Relaxed surfaces of N5Nb4 (I4/m)

Miller indices refer to the conventional cell with roughly a = 6.9 Å, c = 4.3 Å. A slab's termination, or an adsorbate's site, needn't be the most stable one. Unless it was free, the lattice is the bulk crystal's, which may come from another functional.

A (001) slab with N added as an adsorbate (21 N and 16 Nb atoms), relaxed in RPBE with the first 18 atoms held:
37
Lattice="6.9253 0 0 0 6.9253 0 0 0 21.2508" pbc="T T F"
N 0 0 5.92
N 2.786 1.293 6.06
N 5.632 2.786 6.06
N 1.293 4.14 6.06
N 4.14 5.632 6.06
Nb 4.853 0.837 6.254
Nb 0.837 2.072 6.254
Nb 6.089 4.853 6.254
Nb 2.072 6.089 6.254
Nb 2.77 1.513 8.243
Nb 5.412 2.77 8.243
Nb 1.513 4.155 8.243
Nb 4.155 5.412 8.243
N 4.794 0.644 8.286
N 0.644 2.132 8.286
N 3.463 3.463 8.303
N 6.281 4.794 8.286
N 2.132 6.281 8.286
N 6.9 0.007 10.418
Nb 4.92 0.754 10.424
N 5.58 2.846 10.448
N 2.804 1.358 10.473
Nb 0.69 1.938 10.481
N 1.325 4.126 10.481
Nb 6.219 4.994 10.524
N 4.095 5.634 10.499
Nb 1.955 6.231 10.464
Nb 2.488 1.259 12.541
Nb 5.638 2.665 12.483
N 4.664 0.838 12.642
Nb 1.375 4.318 12.556
Nb 4.448 5.634 12.567
N 0.572 2.079 12.658
N 6.333 4.816 12.734
N 2.126 6.236 12.698
N 3.791 3.837 13.238
N 2.702 3.146 13.641

A (001) slab with N added as an adsorbate (21 N and 16 Nb atoms), relaxed in RPBE with the first 18 atoms held:
37
Lattice="6.9253 0 0 0 6.9253 0 0 0 21.2508" pbc="T T F"
N 0 0 5.92
N 2.786 1.293 6.06
N 5.632 2.786 6.06
N 1.293 4.14 6.06
N 4.14 5.632 6.06
Nb 4.853 0.837 6.254
Nb 0.837 2.072 6.254
Nb 6.089 4.853 6.254
Nb 2.072 6.089 6.254
Nb 2.77 1.513 8.243
Nb 5.412 2.77 8.243
Nb 1.513 4.155 8.243
Nb 4.155 5.412 8.243
N 4.794 0.644 8.286
N 0.644 2.132 8.286
N 3.463 3.463 8.303
N 6.281 4.794 8.286
N 2.132 6.281 8.286
N 5.542 2.789 10.443
N 1.273 4.102 10.407
Nb 6.201 4.903 10.388
Nb 5.002 0.653 10.522
N 2.796 1.287 10.507
Nb 0.688 2.027 10.511
N 4.1 5.531 10.47
Nb 1.917 6.121 10.451
N 0.017 6.892 10.461
Nb 2.622 1.539 12.514
Nb 5.548 2.606 12.49
Nb 4.237 5.639 12.484
N 6.066 4.671 12.572
N 2.23 6.191 12.566
N 4.742 0.669 12.68
N 0.67 2.198 12.667
N 3.436 3.302 12.842
Nb 1.296 4.32 13.242
N 1.251 4.372 14.936

A (001) slab (20 N and 16 Nb atoms), relaxed in RPBE with the first 18 atoms held:
36
Lattice="6.9253 0 0 0 6.9253 0 0 0 21.2508" pbc="T T F"
N 0 0 5.92
N 2.786 1.293 6.06
N 5.632 2.786 6.06
N 1.293 4.14 6.06
N 4.14 5.632 6.06
Nb 4.853 0.837 6.254
Nb 0.837 2.072 6.254
Nb 6.089 4.853 6.254
Nb 2.072 6.089 6.254
Nb 2.77 1.513 8.243
Nb 5.412 2.77 8.243
Nb 1.513 4.155 8.243
Nb 4.155 5.412 8.243
N 4.794 0.644 8.286
N 0.644 2.132 8.286
N 3.463 3.463 8.303
N 6.281 4.794 8.286
N 2.132 6.281 8.286
N 0.001 0.002 10.445
Nb 4.978 0.694 10.503
N 2.818 1.334 10.463
Nb 0.692 1.952 10.502
N 5.594 2.822 10.463
N 1.33 4.11 10.464
Nb 6.233 4.981 10.509
N 4.106 5.599 10.464
Nb 1.949 6.234 10.508
Nb 2.63 1.395 12.493
Nb 5.537 2.63 12.493
Nb 1.395 4.295 12.495
Nb 4.296 5.539 12.495
N 4.757 0.677 12.686
N 0.675 2.17 12.685
N 6.248 4.756 12.69
N 2.169 6.25 12.689
N 3.458 3.462 12.83
